Relaxed surfaces of AgB3O5 (P-62c)

Miller indices refer to the conventional cell with roughly a = 9.2 Å, c = 9.6 Å. A slab's termination, or an adsorbate's site, needn't be the most stable one. Unless it was free, the lattice is the bulk crystal's, which may come from another functional.

A (10-10) slab (12 Ag, 36 B and 60 O atoms), relaxed in r2SCAN:
108
Lattice="9.139 0 0 0 9.6007 0 0 0 29.9265" pbc="T T F"
O 2.158 0.001 7.433
O 2.22 2.4 7.37
O 2.158 4.799 7.433
O 2.072 7.201 7.485
B 2.645 6.007 7.889
B 2.645 8.395 7.889
B 2.456 1.208 8.032
B 2.456 3.592 8.032
O 3.71 6.029 8.74
O 3.71 8.372 8.74
Ag 5.504 0.03 9.173
Ag 5.504 4.771 9.173
O 2.966 1.222 9.295
O 2.966 3.578 9.295
B 4.025 7.201 9.597
O 5.026 2.4 9.689
B 3.584 2.4 9.95
O 5.443 7.201 9.89
O 6.955 1.224 10.458
O 6.955 3.577 10.458
B 6.055 2.4 10.693
B 8.254 1.214 10.808
B 8.254 3.586 10.808
O 3.188 7.201 10.781
O 8.927 4.802 10.946
O 8.943 7.201 10.873
O 8.927 9.6 10.946
O 8.942 2.4 11.022
Ag 2.233 4.812 11.076
B 8.245 6.017 11.053
B 8.245 8.384 11.053
Ag 2.233 9.589 11.076
B 6.026 7.201 11.209
O 3.257 2.4 11.35
O 6.936 6.019 11.361
O 6.936 8.382 11.361
O 5.58 2.4 12.049
B 3.651 7.201 12.132
O 5.085 7.201 12.29
B 4.199 2.4 12.432
O 3.069 6.018 12.855
O 3.069 8.383 12.855
Ag 5.837 4.842 13.028
Ag 5.837 9.559 13.028
O 3.941 1.22 13.329
O 3.941 3.581 13.329
B 2.771 6.016 14.165
B 2.771 8.385 14.165
B 3.004 1.215 14.289
B 3.004 3.586 14.289
O 2.562 0 14.826
O 2.48 2.4 14.791
O 2.562 4.8 14.826
O 2.635 7.201 14.875
O 7.131 0 15.1
O 7.205 2.4 15.051
O 7.131 4.801 15.1
O 7.05 7.201 15.135
B 7.573 6.015 15.637
B 7.573 8.386 15.637
B 7.341 1.215 15.761
B 7.341 3.585 15.761
O 8.51 6.02 16.598
O 8.51 8.381 16.598
Ag 1.268 0.042 16.899
Ag 1.268 4.758 16.899
O 7.639 1.218 17.071
O 7.639 3.583 17.071
B 8.769 7.201 17.494
O 0.515 2.4 17.636
B 8.22 2.4 17.795
O 1.011 7.201 17.877
O 2.366 1.219 18.566
O 2.366 3.582 18.566
O 7.827 7.201 18.576
B 1.457 2.4 18.717
Ag 6.802 0.012 18.85
B 3.675 1.216 18.873
B 3.675 3.584 18.873
Ag 6.802 4.789 18.85
O 4.372 7.201 18.904
O 4.358 0.001 18.98
O 4.358 4.799 18.98
O 4.374 2.4 19.054
O 7.757 2.4 19.146
B 3.684 6.015 19.118
B 3.684 8.386 19.118
B 1.485 7.201 19.233
O 2.385 6.024 19.468
O 2.385 8.377 19.468
O 0.874 2.4 20.036
B 8.153 7.201 19.977
O 0.456 7.201 20.237
B 8.594 2.4 20.33
O 7.535 6.023 20.631
O 7.535 8.379 20.631
Ag 0.934 4.83 20.754
Ag 0.934 9.571 20.754
O 8.279 1.229 21.187
O 8.279 3.571 21.187
B 7.026 6.009 21.894
B 7.026 8.392 21.894
B 7.215 1.206 22.038
B 7.215 3.594 22.038
O 6.641 2.4 22.441
O 6.728 4.802 22.493
O 6.728 9.6 22.493
O 6.789 7.201 22.557

A (0001) slab (12 Ag, 36 B and 60 O atoms), relaxed in r2SCAN with the first 54 atoms held:
108
Lattice="9.139 0 0 -4.5695 7.9146 0 0 0 32.4209" pbc="T T F"
B 1.444 0.279 12
B 8.176 1.112 12
O 0.462 1.321 12
O -2.097 3.806 12
O 2.322 4.196 12
B 4.089 6.525 12
O -3.656 6.854 12
O 3.194 7.654 12
O -0.225 7.827 12
B 3.65 0.121 13.185
O 2.351 0.461 13.181
O 7.564 1.806 13.181
B 7.21 3.101 13.185
B 2.849 4.693 13.185
O 3.793 5.648 13.181
O 4.333 0 14.401
Ag 6.782 0 14.401
Ag 1.178 2.041 14.401
O -2.166 3.752 14.401
O 2.403 4.162 14.401
Ag -3.391 5.874 14.401
O -0.776 2.267 15.62
B -1.721 3.221 15.616
B 2.64 4.814 15.616
O 2.994 6.109 15.62
O -2.218 7.453 15.62
B -0.919 7.794 15.616
O 4.344 0.087 16.801
O 7.764 0.26 16.801
O 0.913 1.061 16.801
B -0.481 1.39 16.801
O 6.891 3.719 16.801
O 2.473 4.109 16.801
O 5.032 6.593 16.801
B 3.606 6.803 16.801
B -3.125 7.636 16.801
O -0.776 2.267 17.981
B -1.721 3.221 17.985
B 2.64 4.814 17.985
O 2.994 6.109 17.981
O -2.218 7.453 17.981
B -0.919 7.794 17.985
O 4.333 0 19.201
Ag 6.782 0 19.201
Ag 1.178 2.041 19.201
O -2.166 3.752 19.201
O 2.403 4.162 19.201
Ag -3.391 5.874 19.201
B 3.65 0.121 20.417
O 2.351 0.461 20.421
O 7.564 1.806 20.421
B 7.21 3.101 20.417
B 2.849 4.693 20.417
O 3.793 5.648 20.421
O 7.858 0.489 7.782
O 1.064 0.864 7.782
O 4.786 6.561 7.782
O 4.088 0.823 7.916
B -0.219 1.372 7.851
O 6.382 3.129 7.916
O 3.238 3.962 7.916
B 3.491 7.039 7.851
B -3.272 7.418 7.851
O -0.385 2.689 8.065
O 2.433 6.237 8.065
O -2.048 6.903 8.065
B -1.575 3.267 8.501
B 2.527 4.917 8.501
B -0.952 7.645 8.501
Ag 5.881 1.18 9.146
Ag 2.651 2.231 9.146
Ag 5.176 4.503 9.146
O -1.547 3.974 9.725
O 1.901 4.588 9.725
O -0.354 7.267 9.725
O 2.36 0.427 10.756
O 7.589 1.831 10.756
B -1.7 3.185 10.834
B 2.661 4.85 10.834
O 3.759 5.657 10.756
B -0.961 7.794 10.834
B 1.439 0.292 21.611
B 8.166 1.101 21.611
O 0.45 1.323 21.629
O -2.132 3.789 21.595
O 2.354 4.174 21.595
B 4.103 6.522 21.611
O -3.649 6.863 21.629
O 3.199 7.643 21.629
O -0.222 7.866 21.595
B 3.662 0.177 22.773
O 2.362 0.478 22.826
O 7.544 1.806 22.826
B 7.155 3.082 22.773
B 2.892 4.655 22.773
O 3.803 5.63 22.826
O -2.192 3.825 23.95
O 2.353 4.104 23.95
O -0.161 7.901 23.95
Ag 0.618 1.436 24.363
B -1.142 4.506 24.428
B 1.238 4.673 24.428
Ag -3.635 6.661 24.363
B -0.096 6.65 24.428
Ag 3.016 7.732 24.363
O 0.098 3.905 24.605
O -1.236 5.877 24.605
O 1.139 6.047 24.605

A (11-22) slab (24 Ag, 72 B and 120 O atoms), relaxed in r2SCAN with the first 80 atoms held:
216
Lattice="13.255 0 0 0 15.8293 0 0 0 27.3123" pbc="T T F"
O 3.966 0 11.332
O 10.594 7.915 11.332
O 7.091 11.633 11.53
O 0.464 12.111 11.53
O 0.36 3.806 11.639
O 6.987 4.109 11.639
B 11.945 8.035 11.676
B 5.318 15.709 11.676
O 5.222 10.182 11.782
O 11.849 13.562 11.782
O 6.49 8.175 12.162
O 13.118 15.569 12.162
Ag 9.618 2.041 12.357
Ag 2.991 5.874 12.357
O 1.299 8.376 12.365
Ag 2.991 9.956 12.357
Ag 9.618 13.788 12.357
O 7.926 15.368 12.365
B 12.833 1.112 12.46
B 6.206 6.803 12.46
B 1.102 3.101 12.577
B 7.73 4.814 12.577
B 7.586 11.136 12.728
B 0.959 12.608 12.728
O 0.855 1.806 12.831
O 7.483 6.109 12.831
B 5.873 9.305 12.81
B 12.501 14.439 12.81
O 5.697 0.087 12.995
O 12.325 7.827 12.995
Ag 2.278 0 13.106
Ag 8.905 7.915 13.106
O 2.146 3.752 13.244
O 8.774 4.162 13.244
O 8.774 11.667 13.244
O 2.146 12.077 13.244
B 0.406 8.035 13.309
B 7.034 15.709 13.309
O 6.932 10.182 13.41
O 0.304 13.562 13.41
O 11.851 1.321 13.493
O 5.223 6.593 13.493
O 4.912 8.976 13.819
O 11.54 14.768 13.819
O 9.693 0.461 14.047
O 3.066 7.453 14.047
B 11.173 0.279 14.204
B 4.546 7.636 14.204
B 9.491 11.016 14.254
B 2.864 12.728 14.254
B 2.72 3.221 14.405
B 9.347 4.693 14.405
O 9.25 9.72 14.513
O 2.622 14.024 14.513
O 7.443 0 14.642
O 0.816 7.915 14.642
O 3.941 3.719 14.84
O 10.568 4.196 14.84
O 10.464 11.721 14.949
O 3.837 12.023 14.949
B 8.795 0.121 14.985
B 2.167 7.794 14.985
O 2.071 2.267 15.092
O 8.699 5.648 15.092
O 3.339 0.26 15.472
O 9.967 7.654 15.472
O 11.403 0.461 15.675
Ag 13.095 2.041 15.666
Ag 6.468 5.874 15.666
O 4.776 7.453 15.675
Ag 6.468 9.956 15.666
Ag 13.095 13.788 15.666
B 9.683 9.026 15.77
B 3.055 14.718 15.77
B 11.207 11.016 15.887
B 4.579 12.728 15.887
B 4.435 3.221 16.038
B 11.063 4.693 16.038
O 10.96 9.72 16.141
O 4.332 14.024 16.141
O 8.554 2.473 6.912
O 1.926 5.442 6.912
O 11.908 8.119 6.972
O 5.28 15.625 6.972
Ag 6.9 1.119 7.176
Ag 0.273 6.795 7.176
B 9.594 2.927 7.375
B 2.966 4.987 7.375
Ag 13.212 9.711 7.531
Ag 6.585 14.033 7.531
O 9.785 8.996 7.59
O 3.157 14.748 7.59
B 10.876 8.167 7.824
B 4.249 15.577 7.824
O 10.698 3.407 7.876
O 4.07 4.507 7.876
O 1.338 11.148 7.878
O 7.965 12.595 7.878
O 7.908 10.22 8.425
B 8.459 11.546 8.436
B 1.832 12.198 8.436
O 1.281 13.524 8.425
B 8.882 9.273 8.582
B 2.254 14.471 8.582
O 4.245 0.484 9.011
O 10.872 7.431 9.011
O 9.72 11.483 9.113
O 3.092 12.261 9.113
O 10.013 0.187 9.265
B 10.913 3.15 9.268
B 4.286 4.765 9.268
O 3.386 7.727 9.265
O 3.906 9.988 9.263
O 10.533 13.756 9.263
B 4.011 11.356 9.493
B 10.638 12.388 9.493
B 2.963 9.036 9.562
B 9.59 14.708 9.562
O 12.014 3.659 9.838
O 5.387 4.256 9.838
O 8.937 8.573 9.787
O 2.309 15.171 9.787
B 9.317 1.205 9.877
O 9.889 2.485 9.868
O 3.261 5.43 9.868
B 2.689 6.709 9.877
Ag 6.172 8.669 9.9
Ag 12.8 15.075 9.9
B 10.14 7.942 10.042
B 3.513 15.802 10.042
O 5.163 11.826 10.104
O 11.79 11.918 10.104
O 1.803 9.261 10.214
O 8.431 14.483 10.214
O 8.147 1.039 10.509
O 1.52 6.876 10.509
O 12.846 8.331 10.703
O 6.219 15.413 10.703
B 12.671 3.07 10.937
B 6.043 4.845 10.937
B 1.011 8.232 10.924
B 7.638 15.512 10.924
B 5.833 11.218 11.134
B 12.46 12.526 11.134
O 12.365 1.786 11.194
O 5.737 6.129 11.194
B 2.787 1.423 16.122
B 9.415 6.492 16.122
O 2.564 7.997 16.301
O 9.192 15.747 16.301
O 12.356 11.601 16.391
O 5.729 12.143 16.391
O 5.618 3.782 16.473
O 12.246 4.133 16.473
B 10.499 0.177 16.628
B 3.871 7.738 16.628
O 3.805 2.253 16.719
O 10.433 5.662 16.719
O 8.598 9.198 16.734
O 1.97 14.546 16.734
O 1.712 1.071 17.091
O 8.339 6.844 17.091
B 7.914 8.11 17.172
B 0.072 11.001 17.213
B 6.699 12.743 17.213
B 1.287 15.634 17.172
B 6.454 3.165 17.442
B 13.082 4.75 17.442
O 1.134 11.779 17.524
O 7.762 11.965 17.524
O 6.505 1.832 17.552
O 13.132 6.083 17.552
O 6.608 8.396 17.633
O 13.245 9.707 17.639
O 6.617 14.037 17.639
O 13.235 15.348 17.633
O 10.941 0.195 17.96
O 4.314 7.719 17.96
Ag 11.289 8.254 17.968
Ag 4.662 15.49 17.968
O 0.607 3.894 18.174
O 7.234 4.021 18.174
B 2.232 11.263 18.296
B 8.86 12.481 18.296
B 12.23 0.043 18.369
B 5.602 7.871 18.369
B 1.03 9.116 18.403
B 7.658 14.628 18.403
O 9.894 11.728 18.603
O 3.266 12.016 18.603
O 2.126 9.915 18.659
O 8.753 13.829 18.659
O 7.579 0.043 18.874
B 6.648 1.27 18.949
B 0.02 6.645 18.949
O 0.951 7.871 18.874
B 8.01 3.383 19.182
B 1.382 4.532 19.182
Ag 9.415 9.853 19.415
Ag 2.787 13.891 19.415
O 5.377 0.959 19.496
Ag 3.935 2.519 19.491
O 9.24 3.746 19.541
O 2.613 4.169 19.541
Ag 10.562 5.395 19.491
O 12.005 6.956 19.496
O 12.521 0.359 19.714
Ag 9.556 1.309 19.749
O 7.436 2.242 19.738
O 0.808 5.672 19.738
Ag 2.929 6.605 19.749
O 5.893 7.555 19.714
B 0.465 0.024 20.134
B 7.093 7.891 20.134
O 8.21 8.269 20.462
O 1.583 15.475 20.462

A (10-11) slab (12 Ag, 36 B and 60 O atoms), relaxed in r2SCAN with the first 42 atoms held:
108
Lattice="9.139 0 0 4.5695 12.4425 0 0 0 26.3522" pbc="T T F"
O 3.793 2.874 10.94
O 5.483 1.196 11.12
B 12.789 11.973 11.278
O 8.363 8.729 11.385
O 11.49 11.76 11.543
O 3.194 0.687 11.737
B 2.64 5.284 11.846
O 6.891 6.895 11.754
O 8.914 0.577 11.871
Ag 5.748 3.672 11.89
Ag 10.317 9.814 11.987
O 2.473 6.646 12.055
B 7.418 8.125 12.124
B 6.014 0.344 12.153
O 7.564 10.905 12.581
B 8.22 1.359 12.785
O 2.994 4.463 12.848
B 8.176 12.257 12.796
O 6.921 1.139 13.045
O 9.601 12.123 12.958
O 6.973 8.725 13.307
B 2.64 7.112 13.353
Ag 2.213 2.373 13.465
O 8.902 2.373 13.465
O 11.542 8.464 13.623
B 7.21 10.078 13.578
O 6.921 3.608 13.885
O 5.032 5.066 13.972
O 2.994 0.284 14.083
B 8.22 3.388 14.145
B 3.606 4.933 14.134
O 2.994 6.285 14.35
B 6.014 4.403 14.777
B 11.988 9.065 14.806
Ag 5.748 7.376 14.944
O 7.042 10.543 14.875
Ag 5.748 1.075 15.04
O 8.914 4.17 15.059
B 7.21 11.905 15.084
O 3.194 4.06 15.193
O 11.461 10.295 15.176
O 6.921 5.43 15.387
O 4.624 7.74 7.134
O 7.629 11.031 7.404
B 7.28 12.222 7.511
O 2.348 1.01 7.561
Ag 4.915 5.851 7.771
B 3.87 8.554 7.834
O 9.731 9.989 7.782
O 11.608 8.425 7.91
B 8.465 10.042 8.156
O 7.893 0.961 8.289
O 5.685 4.028 8.388
O 4.45 9.608 8.602
B 2.863 1.699 8.732
B 7.824 2.116 8.718
B 10.695 9.253 8.671
O 2.368 2.92 9.037
Ag 11.358 6.467 9.034
Ag 10.465 12.373 9.046
O 7.834 9.419 9.149
O 7.806 3.298 9.232
B 6.678 4.208 9.216
O 3.751 0.981 9.426
O 11.46 10.32 9.365
B 12.812 10.353 9.417
O 9.997 8.436 9.64
O 8.051 7.047 9.661
B 8.608 8.358 9.951
B 2.893 3.513 10.189
O 6.767 5.132 10.245
O 4.322 11.178 10.354
O 2.439 4.778 10.545
B 7.262 6.381 10.524
Ag 6.631 10.965 10.5
B 4.084 1.4 10.903
O 3.849 8.494 15.493
B 8.208 5.177 15.704
B 4.093 3.243 15.816
O 5.411 3.492 15.752
B 12.197 10.967 16.188
O 12.02 12.307 16.214
O 3.591 2.113 16.409
O 7.293 12.316 16.387
O 7.651 2.148 16.569
O 8.814 6.04 16.589
B 8.291 0.96 16.776
B 3.063 1.024 17.01
Ag 2.071 5.027 16.955
B 4.047 8.843 16.967
O 3.895 10.3 17.017
O 5.448 8.405 17.25
O 0.343 0.73 17.285
B 8.083 6.935 17.356
O 8.63 8.217 17.488
O 3.088 8.198 17.768
O 6.906 6.635 17.928
B 5.624 7.207 17.905
B 8.088 9.22 18.127
Ag 6.4 2.427 18.185
Ag 5.683 11.315 18.218
B 3.25 6.939 18.323
O 3.126 0.997 18.416
O 4.619 6.502 18.452
O 11.39 6.154 18.689
O 7.635 10.19 18.723
B 4.003 1.683 19.091
O 4.857 2.307 19.726

A (10-12) slab (18 Ag, 54 B and 90 O atoms), relaxed in r2SCAN with the first 58 atoms held:
162
Lattice="9.139 0 0 0 18.5132 0 0 0 26.6318" pbc="T T F"
B 3.65 5.712 11.223
Ag 1.178 3.234 11.304
Ag 5.748 12.49 11.304
B 8.22 14.763 11.348
O 6.921 14.474 11.528
B 2.849 0.336 11.64
O 0.462 7.353 11.613
B 4.089 16.669 11.577
B 8.176 7.174 11.722
B 7.21 9.489 11.703
O 5.483 16.387 11.748
O 3.793 18.031 12.132
O 6.973 1.77 12.192
B 1.444 6.462 12.154
O 2.403 11.027 12.192
O 2.994 13.324 12.225
O 3.194 15.703 12.163
O 4.344 6.149 12.343
O 8.914 15.555 12.253
O 2.403 1.42 12.404
O 7.764 6.001 12.433
O 7.564 8.38 12.371
O 6.973 10.677 12.404
B 6.014 15.242 12.443
O 8.363 3.673 12.464
O 0.913 5.316 12.848
B 2.64 12.215 12.894
B 3.606 14.53 12.875
B 7.418 2.855 12.956
B 8.658 5.035 13.019
O 5.032 14.35 12.983
O 2.351 7.23 13.068
B 3.65 6.941 13.248
Ag 1.178 9.213 13.292
Ag 5.748 18.47 13.292
B 8.22 15.991 13.373
O 6.921 15.698 13.547
B 7.418 10.853 13.719
B 2.64 1.493 13.782
O 6.891 3.044 14.227
O 8.363 10.039 14.218
O 2.994 14.548 14.244
O 2.473 12.226 14.272
O 2.473 2.71 14.429
O 4.333 7.468 14.35
Ag 6.782 7.468 14.35
Ag 2.213 16.725 14.35
O 8.902 16.725 14.35
O 2.994 0.388 14.457
O 8.363 4.897 14.483
O 6.891 11.892 14.474
B 2.64 13.443 14.919
B 7.418 4.083 14.981
O 6.921 17.752 15.154
B 8.22 17.458 15.327
Ag 1.178 5.723 15.409
Ag 5.748 14.98 15.409
B 3.65 7.996 15.452
O 7.652 6.202 7.257
B 8.285 5.076 7.698
B 6.694 7.071 7.67
Ag 4.593 7.245 7.676
O 0.545 5.135 7.781
O 7.626 3.966 8.083
Ag 0.168 17.284 8.131
O 7.985 1.571 8.2
O 7.29 17.802 8.212
O 7.064 8.237 8.306
O 2.775 8.165 8.388
O 3.915 10.248 8.357
O 4.992 14.232 8.37
B 1.198 4.164 8.485
O 3.282 12.579 8.521
B 3.686 13.842 8.498
O 2.287 17.236 8.46
O 4.013 0.436 8.645
B 5.968 13.227 8.55
O 7.213 13.769 8.636
O 2.571 4.328 8.672
O 5.613 11.943 8.72
O 2.758 14.88 8.655
B 7.386 0.495 8.799
B 4.208 1.66 8.832
B 8.204 2.843 8.814
B 3.057 9.359 8.936
B 4.236 11.492 8.946
O 4.419 2.886 9.039
O 0.569 3.089 9.012
B 2.929 16.135 9.008
O 8.992 12.22 9.236
Ag 0.942 7.429 9.302
B 8.36 13.339 9.326
B 3.682 4.105 9.353
Ag 6.472 16.114 9.407
B 3.044 18.054 9.408
B 7.262 8.307 9.658
O 3.758 16.818 9.958
O 6.843 0.639 10.11
O 7.609 2.868 10.164
O 2.456 9.68 10.2
O 8.86 14.387 10.211
O 4.299 4.829 10.319
O 7.644 7.149 10.301
O 7.056 9.479 10.338
Ag 1.625 12.828 10.349
O 2.363 0.292 10.36
O 4.034 11.403 10.447
Ag 6.702 5.003 10.511
B 7.155 1.768 10.81
B 2.953 10.721 10.925
O 2.339 5.915 11.039
O 5.021 0.503 15.672
O 2.363 7.636 15.688
B 8.697 9.942 15.678
B 3.615 0.459 15.836
B 2.956 2.817 15.754
O 0.912 9.559 15.764
B 7.302 11.98 15.811
O 3.302 4.064 16.189
O 2.213 13.604 16.217
B 5.977 18.137 16.249
O 7.149 4.235 16.316
O 4.26 8.905 16.254
O 7.772 8.957 16.259
O 8.374 11.275 16.256
O 8.883 17.966 16.413
O 3.078 1.665 16.486
O 7.251 6.706 16.488
O 3.14 17.751 16.546
B 8.217 7.712 16.624
B 1.454 8.481 16.558
O 6.541 12.792 16.626
O 5.186 5.449 16.71
O 5.355 16.874 16.734
B 4.011 16.728 16.792
B 6.614 5.48 16.944
B 4.508 4.274 16.959
O 0.38 7.511 16.98
B 2.431 14.675 17.019
O 3.562 15.426 17.005
B 8.128 0.361 17.213
O 6.769 0.21 17.319
B 3.531 9.446 17.337
O 2.272 9.042 17.628
O 8.682 1.426 17.807
O 4.885 3.297 17.788
Ag 6.807 2.563 17.867
O 1.369 15.08 17.854
O 4.227 10.395 18.033
B 6.32 12.365 17.989
Ag 1.668 0.837 18.131
Ag 0.567 11.745 18.236
O 6.919 5.4 18.447
B 3.893 11.718 18.365
O 2.662 12.186 18.545
O 5.032 12.54 18.452
B 1.332 16.202 18.522
O 7.343 11.858 18.7
B 6.938 6.553 19.022
Ag 7.019 9.764 18.964
O 1.286 17.255 19.146
O 6.961 7.676 19.539

A (10-12) slab (18 Ag, 54 B and 90 O atoms), relaxed in r2SCAN with the first 58 atoms held:
162
Lattice="9.139 0 0 0 18.5132 0 0 0 26.6318" pbc="T T F"
B 3.65 5.712 11.223
Ag 1.178 3.234 11.304
Ag 5.748 12.49 11.304
B 8.22 14.763 11.348
O 6.921 14.474 11.528
B 2.849 0.336 11.64
O 0.462 7.353 11.613
B 4.089 16.669 11.577
B 8.176 7.174 11.722
B 7.21 9.489 11.703
O 5.483 16.387 11.748
O 3.793 18.031 12.132
O 6.973 1.77 12.192
B 1.444 6.462 12.154
O 2.403 11.027 12.192
O 2.994 13.324 12.225
O 3.194 15.703 12.163
O 4.344 6.149 12.343
O 8.914 15.555 12.253
O 2.403 1.42 12.404
O 7.764 6.001 12.433
O 7.564 8.38 12.371
O 6.973 10.677 12.404
B 6.014 15.242 12.443
O 8.363 3.673 12.464
O 0.913 5.316 12.848
B 2.64 12.215 12.894
B 3.606 14.53 12.875
B 7.418 2.855 12.956
B 8.658 5.035 13.019
O 5.032 14.35 12.983
O 2.351 7.23 13.068
B 3.65 6.941 13.248
Ag 1.178 9.213 13.292
Ag 5.748 18.47 13.292
B 8.22 15.991 13.373
O 6.921 15.698 13.547
B 7.418 10.853 13.719
B 2.64 1.493 13.782
O 6.891 3.044 14.227
O 8.363 10.039 14.218
O 2.994 14.548 14.244
O 2.473 12.226 14.272
O 2.473 2.71 14.429
O 4.333 7.468 14.35
Ag 6.782 7.468 14.35
Ag 2.213 16.725 14.35
O 8.902 16.725 14.35
O 2.994 0.388 14.457
O 8.363 4.897 14.483
O 6.891 11.892 14.474
B 2.64 13.443 14.919
B 7.418 4.083 14.981
O 6.921 17.752 15.154
B 8.22 17.458 15.327
Ag 1.178 5.723 15.409
Ag 5.748 14.98 15.409
B 3.65 7.996 15.452
O 7.652 6.2 7.259
B 8.284 5.074 7.698
B 6.692 7.069 7.672
Ag 4.594 7.258 7.688
O 0.544 5.134 7.783
O 7.626 3.962 8.08
Ag 0.168 17.278 8.14
O 7.985 1.568 8.2
O 7.29 17.799 8.216
O 7.066 8.238 8.305
O 2.766 8.171 8.381
O 3.913 10.249 8.357
O 4.994 14.231 8.378
B 1.197 4.162 8.485
O 3.283 12.579 8.531
B 3.688 13.842 8.506
O 2.288 17.235 8.46
O 4.013 0.436 8.645
B 5.97 13.225 8.554
O 7.216 13.764 8.636
O 2.57 4.325 8.672
O 5.614 11.94 8.721
O 2.76 14.88 8.659
B 7.385 0.493 8.8
B 4.209 1.661 8.832
B 8.203 2.841 8.813
B 3.05 9.361 8.933
B 4.238 11.49 8.949
O 4.421 2.887 9.038
O 0.569 3.086 9.012
B 2.931 16.136 9.01
O 9.016 12.231 9.215
Ag 0.94 7.419 9.3
B 8.368 13.342 9.319
B 3.682 4.105 9.352
Ag 6.468 16.117 9.413
B 3.045 18.055 9.408
B 7.263 8.307 9.657
O 3.76 16.819 9.958
O 6.841 0.638 10.111
O 7.608 2.867 10.163
O 2.45 9.683 10.198
O 8.862 14.384 10.212
O 4.299 4.829 10.319
O 7.644 7.15 10.302
O 7.059 9.481 10.338
O 2.362 0.292 10.36
Ag 1.627 12.836 10.356
Ag 6.703 5.004 10.51
O 4.038 11.395 10.451
B 7.154 1.767 10.811
B 2.954 10.717 10.926
O 2.339 5.915 11.039
O 5.021 0.503 15.671
O 2.36 7.642 15.682
B 8.695 9.943 15.68
B 3.616 0.46 15.837
B 2.954 2.818 15.754
O 0.91 9.563 15.769
B 7.306 11.99 15.808
O 3.295 4.065 16.189
O 2.218 13.6 16.219
B 5.978 18.138 16.249
O 7.146 4.237 16.314
O 4.262 8.896 16.264
O 7.77 8.961 16.263
O 8.374 11.28 16.255
O 8.883 17.966 16.412
O 3.079 1.666 16.486
O 7.246 6.708 16.488
O 3.139 17.753 16.546
B 8.213 7.712 16.624
B 1.451 8.48 16.557
O 6.552 12.814 16.617
O 5.181 5.451 16.701
O 5.354 16.874 16.733
B 4.01 16.73 16.791
B 6.609 5.479 16.94
B 4.503 4.277 16.959
O 0.378 7.509 16.975
B 2.43 14.677 17.016
O 3.56 15.428 17.002
B 8.128 0.361 17.214
O 6.768 0.209 17.318
B 3.531 9.431 17.348
O 2.27 9.032 17.631
O 8.681 1.424 17.811
O 4.879 3.305 17.792
O 1.367 15.08 17.849
Ag 6.803 2.564 17.873
B 6.29 12.366 17.966
Ag 1.668 0.84 18.135
O 4.225 10.376 18.057
Ag 0.544 11.72 18.215
O 6.904 5.4 18.444
B 3.869 11.707 18.363
O 4.991 12.554 18.39
B 1.331 16.201 18.521
O 2.633 12.147 18.561
O 7.286 11.825 18.688
Ag 6.856 9.751 18.943
B 6.858 6.549 19.025
O 1.288 17.252 19.148
O 6.818 7.67 19.546
